Relaxed structures from a DFT study of Zn on Si's site in SiC (F-43m)

They can include metastable forms and reference structures, such as a clean host or a free molecule. Learned potentials proposed many of the starting structures, and made any amorphous part.

A periodic cell (C128Si127Zn, charge -2), relaxed in r2SCAN:
256
Lattice="-8.7134 8.7134 8.7134 8.7134 -8.7134 8.7134 8.7134 8.7134 -8.7134" pbc="T T T"
C 7.623 7.624 -7.623
Si 8.713 6.535 -6.535
C 7.623 5.445 -5.446
Si 8.716 4.358 -4.354
Si 6.531 6.536 -4.359
C 3.267 3.268 -3.267
C 7.627 3.272 -3.264
C 11.981 3.267 -3.268
C 5.445 5.445 -3.268
C 9.802 5.446 -3.268
C 3.267 7.624 -3.268
C 7.616 7.623 -3.275
C 5.445 9.802 -3.267
C 3.267 11.961 -3.247
Si 4.36 2.182 -2.174
Si 8.717 2.182 -2.174
Si 6.537 4.358 -2.175
Si 10.898 4.363 -2.169
Si 4.356 6.535 -2.178
Si 8.708 6.539 -2.182
Si 2.176 8.712 -2.175
Si 6.533 8.715 -2.181
Si 4.352 10.887 -2.174
C 3.267 1.089 -1.089
C 7.627 1.092 -1.085
C 11.981 1.089 -1.089
C 14.158 3.247 -1.109
C 1.093 3.264 -1.092
C 5.445 3.275 -1.082
C 9.804 3.269 -1.087
C 3.267 5.446 -1.089
C 7.623 5.446 -1.089
C 1.089 7.624 -1.089
C 5.446 7.624 -1.089
C 9.782 7.624 -1.109
C 3.268 9.795 -1.082
C 7.619 9.806 -1.092
C 1.085 11.978 -1.085
C 3.266 14.158 -1.09
Si 8.716 0.002 0.001
Si 13.071 0.004 0.001
Si 2.179 2.175 -0.002
Si 6.537 2.181 0.001
Si 10.898 2.188 0.007
Si 4.357 4.359 0.003
Si 8.722 4.363 0.007
Si 2.173 6.534 0.001
Si 6.539 6.536 0.001
Si 4.355 8.71 0.003
Si 2.176 10.889 0.001
C 7.623 -1.09 1.089
C 11.982 -1.089 1.091
C 1.096 1.082 1.09
C 5.445 1.089 1.089
C 9.802 1.089 1.09
C 14.159 1.09 1.089
C -1.07 3.247 1.09
C 3.266 3.268 1.09
C 7.623 3.267 1.09
C 11.981 3.269 1.09
C 1.088 5.445 1.089
C 5.446 5.448 1.091
C 9.804 5.446 1.09
C -1.091 7.624 1.09
C 3.266 7.622 1.091
C 7.625 7.625 1.089
C 1.089 9.802 1.09
C 5.446 9.802 1.09
C -1.09 11.981 1.09
C 3.267 11.981 1.089
C 1.089 14.16 1.089
Si 4.356 -2.179 2.179
Si 8.713 -2.179 2.179
Si 13.069 -2.178 2.179
Si 2.181 -0.003 2.178
Si 6.531 -0.003 2.179
Si 10.892 0.004 2.18
Si 15.247 0.004 2.177
Si 0.004 2.174 2.174
Si 4.356 2.178 2.179
Si 8.708 2.174 2.183
Si 13.069 2.191 2.179
Si 2.173 4.358 2.177
Si 6.539 4.358 2.18
Si 10.899 4.365 2.203
Si -0.014 6.535 2.179
Si 4.356 6.535 2.179
Si 8.726 6.535 2.179
Si -2.187 8.705 2.203
Si 2.173 8.712 2.18
Si 6.539 8.712 2.177
Si 0.004 10.896 2.183
Si 4.356 10.892 2.179
Si -2.18 13.065 2.18
Si 2.181 13.073 2.179
C 3.269 -3.266 3.268
C 7.623 -3.267 3.268
C 1.089 -1.09 3.268
C 5.443 -1.091 3.268
C 9.802 -1.089 3.267
C 14.157 -1.089 3.266
C -1.09 1.089 3.267
C 3.267 1.089 3.268
C 7.616 1.082 3.267
C 11.98 1.09 3.268
C 9.782 3.247 3.267
C -3.269 3.269 3.267
C 1.089 3.267 3.267
C 5.446 3.268 3.267
C -1.091 5.446 3.267
C 3.266 5.448 3.266
C 7.625 5.445 3.268
C 1.087 7.625 3.268
C 5.446 7.622 3.266
C -1.07 9.822 3.267
C 3.266 9.802 3.267
C -3.268 11.98 3.268
C 1.096 11.988 3.267
C 11.895 5.36 3.353
C -3.183 7.709 3.353
Si 13.045 4.365 4.349
Si 10.899 6.51 4.349
Si -2.187 6.56 4.349
Si -4.332 8.705 4.349
Si 4.357 -4.356 4.361
Si 2.179 -2.177 4.361
Si 6.533 -2.18 4.361
Si 10.894 -2.179 4.354
Si -0.004 0.002 4.356
Si 4.355 -0.001 4.361
Si 8.71 -0.001 4.359
Si 13.068 0.004 4.356
Si -2.186 2.188 4.35
Si 2.176 2.181 4.356
Si 6.533 2.175 4.359
Si 10.888 2.182 4.36
Si -0.01 4.363 4.35
Si 4.355 4.36 4.354
Si 8.716 4.353 4.36
Si 2.173 6.536 4.356
Si 6.539 6.534 4.356
Si -0.004 8.717 4.36
Si 4.357 8.71 4.354
Si -2.176 10.888 4.36
Si 2.179 10.895 4.359
Si -4.356 13.065 4.356
C 5.446 -3.268 5.447
C 9.809 -3.267 5.439
C 3.266 -1.089 5.447
C 7.624 -1.09 5.446
C 1.085 1.092 5.442
C 5.445 1.089 5.446
C 9.799 1.085 5.449
C -1.092 3.269 5.444
C 3.268 3.275 5.439
C 7.619 3.264 5.449
C -3.269 5.446 5.444
C 1.089 5.446 5.446
C 5.446 5.446 5.446
C -5.446 7.624 5.444
C 3.266 7.624 5.446
C 7.623 7.624 5.446
C 1.093 9.806 5.449
C 5.445 9.795 5.439
C 9.782 5.446 5.466
C -1.07 7.624 5.466
C -3.269 9.822 5.466
Si 6.538 -4.36 6.539
Si 10.892 -4.359 6.532
Si 4.356 -2.179 6.548
Si 8.717 -2.183 6.531
Si 2.174 0.003 6.539
Si 6.528 -0.007 6.545
Si -0.004 2.182 6.532
Si 4.352 2.183 6.531
Si 8.709 2.174 6.539
Si -2.186 4.363 6.526
Si 2.176 4.358 6.532
Si 6.533 4.354 6.538
Si 10.888 4.353 6.532
Si -4.357 6.535 6.522
Si 0.004 6.539 6.54
Si 4.356 6.535 6.535
Si 8.708 6.531 6.54
Si -2.176 8.717 6.532
Si 2.179 8.715 6.538
Si 6.537 8.712 6.532
Si 4.36 10.887 6.531
C 3.267 -3.267 7.626
C 7.644 -3.267 7.604
C 5.445 -1.09 7.626
C 3.267 1.109 7.604
C 7.622 1.087 7.626
C -3.269 3.267 7.625
C 1.085 3.272 7.621
C 5.445 3.268 7.624
C -1.09 5.446 7.625
C 3.267 5.445 7.625
C 7.616 5.446 7.632
C -7.625 7.624 7.625
C -3.268 7.625 7.623
C 1.096 7.623 7.632
C 5.445 7.624 7.625
C 7.627 9.798 7.621
Si 6.538 -6.532 8.71
Si 8.709 -4.36 8.71
Si 4.381 -4.349 8.722
Si 2.186 -2.154 8.722
Si 6.526 -2.203 8.722
Si 0.003 0.003 8.71
Si 4.331 -0.008 8.722
Si 8.703 -0.007 8.72
Si -2.18 2.181 8.712
Si 2.174 2.175 8.71
Si 6.528 2.169 8.721
Si -4.359 4.358 8.709
Si -0.004 4.358 8.711
Si 4.355 4.352 8.715
Si 8.71 4.354 8.715
Si -6.535 6.534 8.709
Si -2.18 6.536 8.709
Si 2.181 6.536 8.717
Si 6.531 6.534 8.717
Si -8.711 8.712 8.711
Si -4.356 8.712 8.709
C 5.531 -3.353 9.718
C 3.182 -1.004 9.718
C 1.069 1.109 9.803
C 5.445 1.087 9.803
C -1.097 3.275 9.804
C 3.266 3.266 9.802
C -3.27 5.448 9.802
C 1.089 5.445 9.803
C 5.443 5.445 9.805
C -5.445 7.622 9.802
Si 6.526 -4.349 10.867
Zn 4.356 -2.179 10.892
Si 2.186 -0.008 10.867
Si -0.005 2.182 10.888
Si 4.356 2.165 10.892
Si -2.182 4.36 10.891
Si 2.179 4.352 10.891
C 1.09 -1.09 11.981
C -1.09 1.089 11.981
C 3.267 1.087 11.981
C -3.269 3.268 11.982
C 1.089 3.268 11.981
C 3.269 5.445 11.979
Si 0.009 -0.007 13.064
Si -2.177 2.175 13.069
Si 2.185 2.169 13.064
Si 0.002 4.354 13.069
C 1.09 1.087 14.158
C -1.087 3.264 14.155
Si 2.185 -0.007 15.239
Si 0.003 2.174 15.245
